Relaxed structures from a DFT study of the Al vacancy at the threading edge (a-type) dislocation in AlN (P63mc)

They can include metastable forms and reference structures, such as a clean host or a free molecule. Learned potentials proposed many of the starting structures, and made any amorphous part.

The defect in the dipole's cell (Al339N340, net moment 1 μB), relaxed in r2SCAN:
679
Lattice="26.4386 0 -0.0002 1.6211 26.9622 -0.0001 0 0 9.9566" pbc="T T T"
Al 22.319 16.245 0
Al 25.146 16.242 0.001
N 11.903 8.876 1.842
N 9.053 9.11 1.822
N 22.305 16.281 1.848
N 25.161 16.277 1.848
N 22.115 0.144 1.896
N 18.857 0.221 1.898
N 25.373 0.176 1.897
N 2.246 0.315 1.896
N 15.548 0.405 1.897
N 5.576 0.478 1.895
N 12.223 0.608 1.899
N 8.914 0.683 1.903
N 20.523 2.833 1.893
N 23.736 2.807 1.893
N 0.53 2.863 1.895
N 17.287 2.94 1.895
N 3.81 2.998 1.898
N 13.992 3.126 1.898
N 7.148 3.201 1.892
N 10.618 3.363 1.908
N 22.157 5.484 1.89
N 25.308 5.492 1.89
N 2.028 5.584 1.892
N 19.003 5.555 1.891
N 15.829 5.702 1.895
N 5.197 5.752 1.883
N 12.609 5.937 1.901
N 9.438 6.438 1.888
N 20.688 8.218 1.883
N 23.733 8.173 1.883
N 26.781 8.23 1.884
N 3.362 8.38 1.885
N 17.677 8.356 1.882
N 6.324 8.572 1.878
N 14.728 8.562 1.876
N 22.241 10.892 1.876
N 25.227 10.896 1.877
N 1.75 11.04 1.879
N 19.283 11.029 1.877
N 16.362 11.243 1.878
N 4.677 11.258 1.88
N 13.471 11.488 1.867
N 7.526 11.593 1.862
N 10.549 11.68 1.853
N 23.733 13.557 1.87
N 20.803 13.683 1.871
N 26.665 13.685 1.871
N 3.128 13.938 1.88
N 17.905 13.93 1.879
N 14.989 14.144 1.875
N 6.03 14.195 1.873
N 9.024 14.32 1.869
N 12.04 14.307 1.869
N 1.567 16.602 1.881
N 19.462 16.605 1.88
N 4.497 16.829 1.877
N 16.53 16.81 1.877
N 7.495 16.968 1.876
N 10.53 17.011 1.875
N 13.556 16.957 1.876
N 21.257 19.245 1.856
N 26.206 19.237 1.856
N 2.796 19.439 1.873
N 18.23 19.447 1.874
N 5.873 19.589 1.88
N 15.173 19.594 1.88
N 8.977 19.67 1.882
N 12.084 19.672 1.882
N 23.727 21.65 1.912
N 20.257 21.949 1.899
N 27.201 21.928 1.899
N 4.076 22.124 1.891
N 16.96 22.16 1.891
N 7.325 22.268 1.89
N 10.537 22.327 1.889
N 13.737 22.292 1.89
N 25.378 24.433 1.902
N 22.08 24.45 1.902
N 2.286 24.608 1.896
N 18.741 24.66 1.897
N 5.609 24.783 1.893
N 8.91 24.938 1.895
N 15.434 24.858 1.895
N 12.164 24.971 1.895
Al 22.497 18.035 2.448
Al 24.968 18.028 2.45
Al 23.726 23.531 2.445
Al 18.886 2.029 2.474
Al 22.123 1.951 2.474
Al 25.359 1.98 2.475
Al 2.193 2.106 2.478
Al 15.603 2.205 2.474
Al 5.497 2.252 2.483
Al 12.267 2.422 2.473
Al 8.914 2.513 2.477
Al 20.562 4.631 2.477
Al 23.733 4.604 2.477
Al 0.469 4.66 2.479
Al 17.379 4.739 2.476
Al 3.644 4.786 2.485
Al 14.153 4.923 2.474
Al 10.822 5.195 2.469
Al 22.196 7.277 2.48
Al 25.273 7.286 2.481
Al 1.9 7.379 2.484
Al 19.136 7.351 2.48
Al 4.924 7.54 2.492
Al 16.119 7.496 2.48
Al 13.17 7.705 2.477
Al 7.924 7.819 2.493
Al 10.399 8.05 2.454
Al 20.724 10.007 2.48
Al 23.734 9.959 2.481
Al 26.747 10.018 2.482
Al 3.282 10.176 2.482
Al 17.755 10.154 2.478
Al 6.222 10.397 2.474
Al 14.831 10.363 2.474
Al 11.948 10.636 2.47
Al 9.062 10.797 2.469
Al 22.236 12.665 2.48
Al 25.232 12.668 2.481
Al 1.747 12.828 2.479
Al 19.286 12.818 2.477
Al 16.378 13.045 2.475
Al 4.662 13.065 2.475
Al 7.556 13.349 2.478
Al 13.467 13.269 2.474
Al 10.532 13.426 2.476
Al 23.732 15.308 2.481
Al 20.8 15.457 2.482
Al 26.668 15.457 2.482
Al 3.107 15.741 2.477
Al 17.927 15.733 2.477
Al 15 15.934 2.475
Al 6.033 15.974 2.477
Al 9.023 16.092 2.476
Al 12.031 16.079 2.476
Al 1.377 18.397 2.461
Al 19.65 18.402 2.461
Al 4.382 18.615 2.47
Al 16.652 18.603 2.469
Al 13.607 18.741 2.472
Al 7.447 18.75 2.472
Al 10.531 18.792 2.473
Al 25.6 20.949 2.466
Al 21.855 20.96 2.465
Al 2.492 21.205 2.464
Al 18.533 21.219 2.463
Al 5.74 21.369 2.469
Al 15.31 21.378 2.469
Al 8.945 21.455 2.471
Al 12.126 21.458 2.471
Al 20.36 23.744 2.465
Al 27.095 23.718 2.466
Al 3.989 23.906 2.47
Al 17.042 23.951 2.469
Al 7.291 24.058 2.47
Al 10.542 24.121 2.472
Al 13.775 24.087 2.471
Al 22.097 26.277 2.469
Al 25.365 26.257 2.47
Al 2.239 26.402 2.473
Al 18.787 26.46 2.471
Al 5.563 26.569 2.474
Al 8.902 26.741 2.472
Al 15.469 26.66 2.471
Al 12.176 26.78 2.471
Al 6.677 4.85 2.578
N 10.447 8.019 4.316
N 11.95 10.618 4.345
N 9.069 10.775 4.324
N 10.529 13.41 4.35
N 22.28 17.963 4.323
N 25.188 17.954 4.324
N 1.464 18.376 4.349
N 19.566 18.381 4.35
N 22.124 1.971 4.383
N 25.362 2.004 4.383
N 2.197 2.135 4.384
N 18.884 2.05 4.383
N 15.602 2.23 4.385
N 5.509 2.295 4.388
N 12.264 2.449 4.392
N 8.908 2.546 4.398
N 20.565 4.641 4.379
N 23.734 4.615 4.379
N 0.469 4.673 4.379
N 17.385 4.749 4.38
N 3.652 4.806 4.381
N 14.165 4.933 4.382
N 6.804 4.963 4.357
N 10.836 5.2 4.39
N 19.143 7.344 4.371
N 22.199 7.276 4.372
N 25.273 7.286 4.373
N 1.897 7.373 4.373
N 4.91 7.524 4.369
N 16.136 7.479 4.367
N 7.893 7.73 4.366
N 13.205 7.677 4.359
N 20.72 9.994 4.368
N 23.735 9.95 4.368
N 26.753 10.007 4.369
N 17.748 10.133 4.367
N 3.291 10.156 4.369
N 14.825 10.339 4.365
N 6.23 10.366 4.37
N 22.231 12.651 4.364
N 25.238 12.654 4.364
N 1.767 12.801 4.365
N 19.268 12.791 4.364
N 4.68 13.039 4.369
N 16.362 13.02 4.367
N 7.571 13.329 4.355
N 13.455 13.25 4.359
N 23.733 15.293 4.356
N 20.772 15.417 4.36
N 26.698 15.416 4.36
N 3.129 15.714 4.367
N 17.907 15.705 4.366
N 14.986 15.916 4.366
N 6.048 15.957 4.365
N 9.027 16.082 4.362
N 12.025 16.068 4.362
N 4.413 18.607 4.367
N 16.622 18.592 4.368
N 7.456 18.749 4.37
N 13.597 18.737 4.37
N 10.531 18.792 4.37
N 21.873 20.944 4.414
N 25.579 20.929 4.416
N 2.486 21.217 4.388
N 18.538 21.228 4.388
N 5.74 21.386 4.382
N 15.311 21.389 4.381
N 8.945 21.469 4.378
N 12.126 21.469 4.378
N 23.725 23.578 4.378
N 27.092 23.749 4.383
N 20.361 23.773 4.384
N 3.99 23.938 4.382
N 17.04 23.977 4.383
N 7.293 24.086 4.383
N 10.543 24.141 4.382
N 13.773 24.108 4.383
N 22.093 26.306 4.386
N 25.369 26.287 4.386
N 2.242 26.434 4.384
N 18.783 26.489 4.385
N 5.567 26.604 4.384
N 15.464 26.688 4.387
N 8.905 26.771 4.388
N 12.174 26.805 4.387
Al 7.146 3.26 4.95
Al 5.221 5.753 4.945
Al 12.633 5.945 4.944
Al 9.475 6.51 4.929
Al 9.071 9.061 4.939
Al 18.851 0.249 4.96
Al 22.114 0.169 4.962
Al 25.377 0.206 4.961
Al 2.248 0.346 4.962
Al 15.545 0.433 4.961
Al 5.577 0.514 4.96
Al 12.221 0.633 4.959
Al 8.916 0.706 4.959
Al 20.523 2.849 4.962
Al 23.737 2.824 4.962
Al 0.53 2.885 4.961
Al 3.809 3.023 4.956
Al 17.287 2.96 4.959
Al 13.996 3.148 4.957
Al 10.623 3.386 4.955
Al 22.158 5.49 4.963
Al 25.307 5.5 4.964
Al 2.026 5.591 4.961
Al 19.009 5.56 4.96
Al 15.841 5.705 4.955
Al 20.688 8.211 4.966
Al 23.734 8.17 4.967
Al 26.783 8.225 4.968
Al 17.679 8.341 4.965
Al 3.364 8.369 4.968
Al 6.337 8.542 4.962
Al 14.736 8.54 4.963
Al 11.911 8.853 4.951
Al 22.237 10.88 4.97
Al 25.231 10.884 4.971
Al 1.764 11.021 4.97
Al 19.271 11.008 4.968
Al 4.692 11.234 4.965
Al 16.35 11.219 4.964
Al 13.461 11.467 4.961
Al 7.55 11.562 4.963
Al 10.544 11.655 4.958
Al 23.733 13.543 4.973
Al 20.785 13.653 4.971
Al 26.685 13.655 4.973
Al 3.148 13.912 4.965
Al 17.886 13.903 4.964
Al 14.973 14.122 4.964
Al 6.052 14.171 4.966
Al 9.03 14.306 4.962
Al 12.03 14.29 4.963
Al 22.281 16.245 4.98
Al 25.186 16.239 4.981
Al 1.591 16.578 4.961
Al 19.439 16.581 4.96
Al 4.514 16.812 4.968
Al 16.515 16.792 4.966
Al 13.547 16.945 4.966
Al 7.503 16.959 4.966
Al 10.529 17.004 4.965
Al 23.737 18.752 4.978
Al 21.114 19.209 4.984
Al 26.354 19.198 4.986
Al 2.84 19.434 4.971
Al 18.187 19.439 4.97
Al 5.887 19.591 4.967
Al 15.159 19.592 4.967
Al 8.981 19.674 4.966
Al 12.081 19.674 4.966
Al 23.72 21.779 5.011
Al 20.248 21.984 4.973
Al 27.208 21.964 4.975
Al 4.077 22.151 4.967
Al 16.959 22.181 4.965
Al 7.327 22.288 4.964
Al 10.538 22.342 4.964
Al 13.736 22.307 4.964
Al 22.075 24.492 4.961
Al 25.381 24.474 4.961
Al 2.287 24.641 4.963
Al 18.737 24.689 4.962
Al 5.611 24.814 4.963
Al 15.431 24.883 4.962
Al 8.914 24.962 4.962
Al 12.164 24.991 4.961
N 23.737 19.008 6.73
N 11.903 8.875 6.821
N 9.053 9.11 6.8
N 13.471 11.487 6.845
N 7.527 11.592 6.84
N 10.549 11.68 6.831
N 23.733 13.57 6.845
N 9.024 14.319 6.847
N 12.039 14.307 6.847
N 22.297 16.306 6.846
N 25.17 16.299 6.847
N 18.854 0.228 6.876
N 22.115 0.15 6.875
N 25.376 0.183 6.876
N 2.247 0.317 6.874
N 15.547 0.407 6.875
N 5.576 0.479 6.873
N 12.222 0.609 6.878
N 8.914 0.684 6.881
N 20.523 2.835 6.872
N 23.737 2.809 6.872
N 0.531 2.865 6.874
N 17.286 2.943 6.874
N 3.811 2.999 6.876
N 13.992 3.127 6.876
N 7.148 3.201 6.87
N 10.618 3.363 6.886
N 22.157 5.485 6.868
N 25.308 5.494 6.869
N 2.028 5.585 6.87
N 19.003 5.556 6.87
N 15.828 5.702 6.873
N 5.197 5.753 6.862
N 12.609 5.937 6.879
N 9.438 6.438 6.866
N 20.688 8.219 6.861
N 23.733 8.175 6.862
N 26.781 8.231 6.862
N 3.362 8.38 6.864
N 17.677 8.356 6.86
N 6.324 8.572 6.857
N 14.727 8.561 6.854
N 22.242 10.896 6.855
N 25.226 10.899 6.855
N 1.751 11.04 6.858
N 19.282 11.029 6.857
N 16.361 11.241 6.856
N 4.678 11.256 6.858
N 20.802 13.685 6.852
N 26.667 13.685 6.853
N 3.132 13.933 6.858
N 17.901 13.926 6.857
N 14.987 14.142 6.853
N 6.032 14.193 6.852
N 1.588 16.596 6.853
N 19.442 16.6 6.853
N 4.508 16.828 6.856
N 16.52 16.809 6.856
N 7.499 16.968 6.855
N 10.53 17.011 6.854
N 13.552 16.957 6.854
N 21.074 19.25 6.861
N 26.393 19.238 6.861
N 2.857 19.441 6.861
N 18.17 19.449 6.861
N 5.893 19.591 6.86
N 15.152 19.596 6.86
N 8.982 19.671 6.861
N 12.079 19.673 6.861
N 23.721 21.777 6.903
N 27.208 21.941 6.87
N 20.247 21.963 6.871
N 4.08 22.128 6.869
N 16.955 22.165 6.87
N 7.328 22.271 6.868
N 10.536 22.329 6.868
N 13.734 22.295 6.869
N 22.075 24.474 6.881
N 25.381 24.456 6.881
N 2.287 24.612 6.874
N 18.739 24.665 6.874
N 5.61 24.784 6.872
N 8.911 24.94 6.873
N 15.433 24.86 6.873
N 12.164 24.972 6.874
Al 10.822 5.195 7.447
Al 10.399 8.05 7.433
Al 11.948 10.635 7.448
Al 9.062 10.796 7.447
Al 22.378 18.078 7.412
Al 25.089 18.069 7.413
Al 21.864 20.939 7.416
Al 25.585 20.921 7.413
Al 2.493 21.204 7.439
Al 18.531 21.218 7.439
Al 5.743 21.371 7.447
Al 15.307 21.38 7.447
Al 8.946 21.456 7.45
Al 12.125 21.459 7.45
Al 27.093 23.723 7.448
Al 20.361 23.75 7.448
Al 3.989 23.909 7.449
Al 17.042 23.953 7.448
Al 7.291 24.06 7.449
Al 13.775 24.088 7.449
Al 15.469 26.661 7.45
Al 12.176 26.78 7.45
Al 18.884 2.033 7.453
Al 22.123 1.955 7.453
Al 25.361 1.984 7.454
Al 2.194 2.107 7.456
Al 15.602 2.207 7.452
Al 5.497 2.253 7.461
Al 12.267 2.423 7.451
Al 8.914 2.514 7.455
Al 20.562 4.633 7.455
Al 23.733 4.606 7.456
Al 0.469 4.661 7.458
Al 17.379 4.741 7.455
Al 3.644 4.787 7.464
Al 14.153 4.924 7.452
Al 22.196 7.279 7.458
Al 25.273 7.287 7.459
Al 1.9 7.38 7.463
Al 19.137 7.352 7.459
Al 4.924 7.54 7.47
Al 16.119 7.496 7.459
Al 13.17 7.705 7.456
Al 7.924 7.818 7.471
Al 20.725 10.008 7.458
Al 23.734 9.96 7.459
Al 26.746 10.02 7.46
Al 3.282 10.176 7.46
Al 17.755 10.154 7.457
Al 6.223 10.396 7.452
Al 14.83 10.362 7.452
Al 22.239 12.671 7.458
Al 25.229 12.674 7.458
Al 1.749 12.827 7.458
Al 19.285 12.818 7.457
Al 16.376 13.043 7.453
Al 4.665 13.062 7.453
Al 7.557 13.348 7.456
Al 13.466 13.267 7.452
Al 10.532 13.425 7.454
Al 23.732 15.324 7.458
Al 20.792 15.461 7.454
Al 26.677 15.459 7.455
Al 3.118 15.734 7.454
Al 17.917 15.726 7.453
Al 14.994 15.932 7.453
Al 6.039 15.971 7.456
Al 9.025 16.091 7.455
Al 12.029 16.078 7.454
Al 1.463 18.385 7.469
Al 19.566 18.392 7.467
Al 4.415 18.613 7.456
Al 16.619 18.601 7.455
Al 7.457 18.75 7.454
Al 13.596 18.74 7.453
Al 10.531 18.792 7.453
Al 23.725 23.578 7.471
Al 10.542 24.122 7.45
Al 22.093 26.289 7.452
Al 25.369 26.269 7.452
Al 2.24 26.405 7.452
Al 18.786 26.463 7.45
Al 5.563 26.57 7.453
Al 8.903 26.741 7.451
Al 6.677 4.851 7.556
N 6.804 4.963 9.336
N 19.143 7.344 9.349
N 4.909 7.525 9.348
N 16.137 7.48 9.346
N 7.892 7.731 9.345
N 13.206 7.678 9.338
N 10.447 8.019 9.294
N 20.719 9.994 9.345
N 23.735 9.95 9.346
N 26.753 10.007 9.346
N 17.75 10.136 9.346
N 3.288 10.16 9.347
N 14.826 10.34 9.343
N 6.229 10.367 9.348
N 11.95 10.618 9.323
N 9.069 10.776 9.303
N 22.231 12.649 9.341
N 25.238 12.652 9.341
N 1.76 12.812 9.344
N 19.275 12.801 9.343
N 4.676 13.042 9.348
N 16.366 13.023 9.345
N 7.57 13.33 9.334
N 13.457 13.251 9.338
N 10.529 13.411 9.328
N 23.732 15.269 9.327
N 20.797 15.443 9.332
N 26.671 15.445 9.333
N 3.111 15.72 9.348
N 17.925 15.711 9.346
N 14.993 15.917 9.345
N 6.04 15.959 9.344
N 9.025 16.083 9.341
N 12.027 16.068 9.341
N 22.535 18.007 9.326
N 24.927 18.002 9.326
N 10.531 18.792 9.35
N 21.844 20.989 9.349
N 25.61 20.979 9.347
N 18.884 2.048 9.363
N 22.124 1.969 9.363
N 25.362 2.002 9.363
N 2.197 2.135 9.363
N 15.602 2.23 9.363
N 5.509 2.295 9.366
N 12.264 2.449 9.37
N 8.908 2.545 9.376
N 20.565 4.64 9.357
N 23.734 4.615 9.357
N 0.469 4.672 9.358
N 17.385 4.749 9.358
N 3.652 4.806 9.359
N 14.165 4.933 9.36
N 10.836 5.2 9.369
N 22.199 7.276 9.351
N 25.273 7.286 9.351
N 1.897 7.374 9.351
N 1.345 18.374 9.362
N 19.682 18.378 9.36
N 4.374 18.606 9.355
N 16.661 18.59 9.354
N 7.445 18.749 9.351
N 13.609 18.737 9.351
N 2.482 21.216 9.361
N 18.543 21.227 9.362
N 5.736 21.383 9.359
N 15.315 21.387 9.359
N 8.944 21.467 9.357
N 12.127 21.468 9.357
N 23.726 23.546 9.396
N 20.356 23.777 9.366
N 27.098 23.754 9.365
N 3.99 23.935 9.362
N 17.04 23.974 9.363
N 7.293 24.084 9.362
N 10.543 24.14 9.36
N 13.774 24.106 9.362
N 22.094 26.299 9.369
N 25.367 26.28 9.369
N 2.244 26.435 9.363
N 18.782 26.489 9.364
N 5.567 26.603 9.363
N 15.464 26.687 9.365
N 8.905 26.771 9.367
N 12.174 26.804 9.366
Al 18.853 0.245 9.939
Al 22.114 0.164 9.94
Al 25.376 0.201 9.939
Al 2.248 0.346 9.94
Al 15.545 0.433 9.939
Al 5.577 0.514 9.939
Al 12.221 0.632 9.937
Al 8.916 0.705 9.937
Al 20.523 2.848 9.94
Al 23.737 2.822 9.941
Al 0.53 2.884 9.94
Al 3.809 3.023 9.935
Al 17.288 2.959 9.938
Al 13.996 3.148 9.936
Al 7.146 3.26 9.928
Al 10.623 3.386 9.934
Al 22.158 5.49 9.942
Al 25.307 5.5 9.942
Al 2.026 5.591 9.939
Al 19.009 5.56 9.939
Al 15.841 5.706 9.933
Al 5.22 5.754 9.923
Al 12.634 5.945 9.922
Al 9.475 6.51 9.907
Al 20.688 8.211 9.945
Al 23.734 8.17 9.946
Al 26.783 8.225 9.946
Al 17.68 8.343 9.943
Al 3.363 8.371 9.947
Al 6.337 8.543 9.94
Al 14.736 8.54 9.942
Al 11.911 8.853 9.93
Al 9.071 9.061 9.917
Al 22.236 10.879 9.948
Al 25.232 10.883 9.949
Al 1.761 11.026 9.947
Al 19.273 11.013 9.945
Al 4.691 11.236 9.944
Al 16.351 11.22 9.943
Al 13.461 11.467 9.94
Al 7.549 11.562 9.941
Al 10.544 11.656 9.937
Al 20.794 13.666 9.947
Al 26.675 13.668 9.948
Al 3.144 13.916 9.946
Al 17.89 13.906 9.944
Al 14.975 14.122 9.943
Al 6.05 14.172 9.945
Al 9.029 14.306 9.941
Al 12.03 14.29 9.942
Al 4.502 16.811 9.948
Al 16.527 16.791 9.947
Al 13.552 16.945 9.946
Al 7.498 16.959 9.946
Al 10.529 17.004 9.944
N 23.731 18.604 9.904
Al 26.171 19.244 9.937
Al 21.29 19.251 9.937
Al 2.775 19.429 9.945
Al 18.251 19.434 9.944
Al 5.866 19.589 9.946
Al 15.18 19.59 9.946
Al 8.976 19.673 9.945
Al 12.086 19.673 9.945
Al 23.726 21.626 9.92
Al 20.26 21.976 9.929
Al 27.197 21.957 9.929
Al 4.071 22.143 9.941
Al 16.965 22.174 9.94
Al 7.325 22.285 9.942
Al 10.538 22.34 9.942
Al 13.738 22.304 9.941
Al 22.081 24.472 9.938
Al 25.376 24.455 9.938
Al 2.287 24.64 9.94
Al 18.739 24.688 9.939
Al 5.61 24.812 9.941
Al 15.432 24.881 9.94
Al 8.913 24.961 9.94
Al 12.164 24.99 9.94
Al 23.733 13.531 9.954
Al 1.568 16.58 9.953
Al 19.461 16.582 9.951
